Relaxed surfaces of Y3Sb3RhNi2 (Imm2)

Miller indices refer to the conventional cell with roughly a = 4.5 Å, b = 13.4 Å, c = 6.3 Å. A slab's termination, or an adsorbate's site, needn't be the most stable one. Unless it was free, the lattice is the bulk crystal's, which may come from another functional.

A (130) slab (16 Ni, 8 Rh, 24 Sb and 24 Y atoms), relaxed in PBEsol:
72
Lattice="6.3486 0 0 0 19.0244 0 0 0 27.985" pbc="T T F"
Rh 1.589 11.134 7.918
Ni 1.634 4.725 8.118
Ni 1.59 17.444 8.091
Y 6.294 0.096 9.237
Sb 3.19 6.295 9.244
Y 6.297 6.373 9.227
Y 3.246 9.493 9.199
Y 6.309 12.752 9.238
Y 3.24 15.775 9.229
Sb 0.063 15.859 9.239
Sb 3.119 19.022 9.245
Y 3.275 3.092 9.28
Sb 0.051 3.197 9.281
Sb 0.022 9.586 9.287
Sb 3.168 12.663 9.316
Ni 1.601 1.587 10.826
Ni 4.787 4.757 10.821
Rh 1.576 7.955 10.79
Ni 4.775 11.111 10.808
Ni 1.623 14.26 10.817
Rh 4.769 17.456 10.808
Sb 0.024 0.025 12.415
Y 3.174 0.024 12.433
Y 0.002 3.157 12.407
Sb 3.202 3.164 12.393
Y 3.222 6.355 12.412
Sb 6.336 6.354 12.396
Sb 3.204 9.534 12.399
Y 6.345 9.544 12.448
Sb 0.017 12.683 12.384
Y 3.166 12.669 12.422
Y 0.054 15.869 12.412
Sb 3.167 15.856 12.399
Ni 4.782 1.593 13.99
Rh 1.602 4.765 13.988
Ni 4.775 7.944 13.987
Ni 1.601 11.107 13.998
Rh 4.776 14.286 13.997
Ni 1.607 17.459 13.995
Y 3.171 9.507 15.537
Y 0 0.003 15.552
Sb 3.198 0.002 15.57
Y 3.229 3.182 15.573
Sb 6.341 3.195 15.586
Sb 3.191 6.368 15.601
Y 6.341 6.382 15.563
Sb 0.03 9.518 15.586
Y 0.048 12.696 15.573
Sb 3.162 12.698 15.589
Sb 0.028 15.887 15.592
Y 3.176 15.894 15.578
Rh 1.595 1.596 17.177
Ni 4.798 4.791 17.168
Ni 1.601 7.94 17.177
Rh 4.75 11.096 17.194
Ni 1.612 14.295 17.164
Ni 4.775 17.465 17.159
Sb 6.293 0.029 18.74
Sb 3.237 3.192 18.746
Y 3.135 6.3 18.747
Sb 6.342 6.388 18.669
Sb 3.197 9.465 18.698
Sb 0.016 12.756 18.741
Sb 3.226 15.854 18.704
Y 0.101 15.959 18.705
Y 3.12 18.956 18.748
Y 0.066 3.276 18.756
Y 0.072 9.558 18.786
Y 3.123 12.679 18.758
Ni 4.764 1.608 19.894
Ni 4.808 14.326 19.867
Rh 4.763 7.917 20.067

A (130) slab (8 Ni, 4 Rh, 12 Sb and 12 Y atoms), relaxed in PBEsol with the first 18 atoms held:
36
Lattice="6.3486 0 0 -3.1743 9.5122 0 0 0 26.422" pbc="T T F"
Ni 1.608 1.589 10.821
Ni -1.567 4.762 10.823
Rh 1.588 7.931 10.822
Sb 0.03 0.023 12.421
Y 3.173 0.032 12.43
Y -0.002 3.156 12.384
Sb 3.204 3.166 12.394
Sb -0.013 6.35 12.407
Y 3.225 6.35 12.407
Ni 4.782 1.6 13.994
Rh 1.588 4.77 13.992
Ni -1.567 7.939 13.991
Sb 3.204 0.004 15.564
Sb -0.013 3.189 15.578
Y 3.225 3.189 15.578
Y -0.002 6.383 15.601
Sb 3.204 6.373 15.591
Y 3.173 9.507 15.554
Rh 4.763 1.606 7.865
Ni 1.601 4.733 8.014
Ni -1.559 7.939 7.997
Sb 3.17 0.007 9.224
Sb 0.028 3.178 9.237
Sb 3.194 6.334 9.169
Y 0.016 0.036 9.257
Y 3.209 3.162 9.288
Y -0.008 6.319 9.269
Rh 1.596 1.596 17.191
Ni -1.566 4.784 17.167
Ni 1.602 7.947 17.162
Sb 3.222 3.235 18.73
Sb 0.021 6.364 18.703
Y 3.191 6.367 18.726
Sb 3.144 9.497 18.721
Y 0.008 3.223 18.761
Y 0.018 9.505 18.754

A (001) slab (8 Ni, 4 Rh, 12 Sb and 12 Y atoms), relaxed in PBEsol with the first 15 atoms held:
36
Lattice="4.4777 0 0 0 13.4713 0 0 0 27.978" pbc="T T F"
Y 0 0 12.442
Sb 2.239 2.264 12.421
Y 0 4.457 12.389
Sb 2.239 6.736 12.378
Y 0 9.014 12.389
Sb 2.239 11.207 12.421
Ni 0 2.244 13.999
Rh 0 6.736 13.979
Ni 0 11.228 13.999
Sb 0 0 15.552
Y 2.239 2.278 15.564
Sb 0 4.471 15.595
Y 2.239 6.736 15.616
Sb 0 9 15.595
Y 2.239 11.193 15.564
Ni 0 2.289 8.042
Ni 0 11.182 8.042
Sb 0 0 9.112
Sb 0 4.538 9.241
Y 2.239 6.736 9.222
Sb 0 8.934 9.241
Y 2.239 2.3 9.296
Y 2.239 11.172 9.296
Rh 2.239 0 10.809
Ni 2.239 4.571 10.815
Ni 2.239 8.901 10.815
Rh 2.239 0 17.156
Ni 2.239 4.511 17.184
Ni 2.239 8.96 17.184
Sb 2.239 2.251 18.725
Sb 2.239 6.736 18.703
Sb 2.239 11.22 18.725
Y 0 0 18.804
Y 0 4.388 18.76
Y 0 9.084 18.76
Rh 0 6.736 20.06

A (010) slab (4 Ni, 2 Rh, 6 Sb and 6 Y atoms), relaxed in PBEsol with the first 6 atoms held:
18
Lattice="4.4777 0 0 0 6.3486 0 0 0 26.5276" pbc="T T F"
Rh 0 1.588 12.142
Y 2.239 3.225 12.142
Sb 2.239 6.335 12.142
Sb 0 3.204 14.406
Ni 2.239 4.782 14.386
Y 0 6.347 14.42
Sb 2.239 0.103 7.633
Y 2.239 3.234 7.699
Ni 0 1.552 7.854
Sb 0 3.183 9.865
Ni 2.239 4.714 9.858
Y 0 6.318 9.875
Sb 2.239 0.021 16.624
Y 2.239 3.169 16.599
Ni 0 1.56 16.683
Rh 2.239 4.714 18.731
Y 0 0.08 18.866
Sb 0 3.223 18.908

A (110) slab (12 Ni, 6 Rh, 18 Sb and 18 Y atoms), relaxed in PBEsol:
54
Lattice="6.3486 0 0 0 14.196 0 0 0 28.0475" pbc="T T F"
Rh 1.483 8.005 7.837
Sb 0.142 2.912 8.37
Y 6.267 9.95 8.424
Sb 3.089 10.02 8.378
Y 3.337 2.69 8.535
Ni 4.937 4.883 9.245
Ni 1.671 11.989 9.268
Y 6.299 0.09 9.696
Y 3.181 7.119 9.718
Sb 6.292 7.083 9.767
Sb 3.08 14.132 9.756
Ni 1.654 2.107 10.495
Ni 4.763 9.22 10.468
Y 0.038 4.198 11.224
Sb 3.224 4.261 11.19
Y 3.169 11.325 11.241
Sb 6.347 11.373 11.185
Rh 1.599 6.404 11.86
Rh 4.806 13.513 11.863
Sb 0.04 1.423 12.618
Y 3.186 1.438 12.624
Sb 3.186 8.525 12.611
Y 6.331 8.553 12.606
Ni 4.774 3.546 13.318
Ni 1.587 10.638 13.337
Y 3.22 5.684 14.02
Sb 6.346 5.691 14.011
Y 0.046 12.786 14.028
Sb 3.172 12.778 14.036
Ni 1.599 0.727 14.729
Ni 4.761 7.831 14.71
Y 0.012 2.835 15.423
Sb 3.214 2.85 15.43
Sb 0.012 9.945 15.437
Y 3.157 9.916 15.441
Rh 1.632 4.957 16.184
Rh 4.773 12.066 16.188
Y 3.213 0.075 16.824
Y 6.344 7.144 16.806
Sb 0.049 0.013 16.858
Sb 3.173 7.096 16.863
Ni 4.829 2.167 17.552
Ni 1.589 9.25 17.58
Sb 6.254 4.337 18.292
Y 0.007 11.35 18.33
Sb 3.118 11.386 18.281
Y 3.124 4.183 18.351
Ni 4.845 6.48 18.779
Ni 1.762 13.586 18.803
Y 0.163 1.584 19.512
Y 3.092 8.52 19.624
Sb 3.316 1.362 19.677
Sb 6.263 8.449 19.669
Rh 4.657 10.464 20.21

A (132) slab (10 Ni, 5 Rh, 15 Sb and 15 Y atoms), relaxed in PBEsol with the first 9 atoms held:
45
Lattice="7.7755 0 0 0.0131 10.9775 0 0 0 24.3266" pbc="T T F"
Sb 3.906 5.482 12.145
Y 1.283 7.305 12.137
Sb 1.276 1.798 12.166
Rh 3.897 2.73 12.155
Y 6.52 3.646 12.17
Ni 6.484 6.378 12.168
Sb 6.502 9.117 12.185
Ni 1.308 10.037 12.169
Y 3.887 10.934 12.19
Sb 1.334 1.776 7.648
Sb 3.914 5.364 7.646
Y 6.536 3.605 7.694
Y 1.381 7.252 7.695
Sb 6.657 9.117 7.667
Y 3.884 10.958 7.685
Rh 6.438 6.43 7.801
Ni 3.846 2.749 7.884
Ni 1.26 10.062 7.901
Rh 5.167 10.072 9.844
Sb 5.195 1.836 9.893
Ni 7.717 2.781 9.894
Y 2.553 3.651 9.913
Sb 7.776 5.474 9.931
Ni 2.538 6.402 9.899
Y 5.158 7.268 9.934
Sb 2.584 9.113 9.918
Y 0.022 0.024 9.958
Sb 5.204 1.799 14.428
Ni 7.744 2.746 14.444
Y 2.573 3.639 14.405
Sb 7.756 5.457 14.413
Y 5.191 7.312 14.38
Sb 2.589 9.154 14.403
Ni 5.148 10.06 14.443
Y 7.766 10.965 14.399
Rh 2.529 6.441 14.451
Ni 3.877 2.748 16.436
Ni 6.429 6.393 16.437
Rh 1.236 10.101 16.535
Y 6.526 3.597 16.609
Y 3.952 10.93 16.618
Sb 1.409 1.842 16.675
Sb 3.999 5.389 16.706
Y 1.339 7.261 16.686
Sb 6.498 9.011 16.66

A (100) slab (10 Ni, 5 Rh, 15 Sb and 15 Y atoms), relaxed in PBEsol:
45
Lattice="6.3486 0 0 0 13.4713 0 0 0 24.2555" pbc="T T F"
Sb 3.046 0 7.634
Y 6.308 0 7.633
Sb 3.124 4.401 7.619
Sb 3.124 9.071 7.619
Y 6.311 4.495 7.669
Y 6.311 8.977 7.669
Rh 1.674 6.736 7.754
Ni 1.658 2.237 7.863
Ni 1.658 11.235 7.863
Rh 4.836 0 9.847
Ni 4.84 4.488 9.848
Ni 4.84 8.984 9.848
Sb 0.02 2.265 9.877
Y 3.191 2.277 9.925
Sb 0.02 6.736 9.878
Y 3.235 6.736 9.856
Sb 0.02 11.206 9.877
Y 3.191 11.195 9.925
Y 0.052 0 12.128
Sb 3.164 0 12.128
Ni 1.591 2.252 12.128
Y 0.011 4.462 12.128
Sb 3.215 4.496 12.128
Rh 1.577 6.736 12.128
Y 0.011 9.009 12.128
Sb 3.215 8.976 12.128
Ni 1.591 11.22 12.128
Y 3.191 2.277 14.33
Y 3.191 11.195 14.33
Rh 4.836 0 14.409
Sb 0.02 2.265 14.378
Ni 4.84 4.488 14.408
Sb 0.02 6.736 14.378
Y 3.235 6.736 14.399
Ni 4.84 8.984 14.408
Sb 0.02 11.206 14.378
Ni 1.658 2.237 16.392
Ni 1.658 11.235 16.392
Rh 1.674 6.736 16.502
Sb 3.046 0 16.622
Y 6.308 0 16.623
Sb 3.124 4.401 16.637
Y 6.311 4.495 16.587
Y 6.311 8.977 16.587
Sb 3.124 9.071 16.637
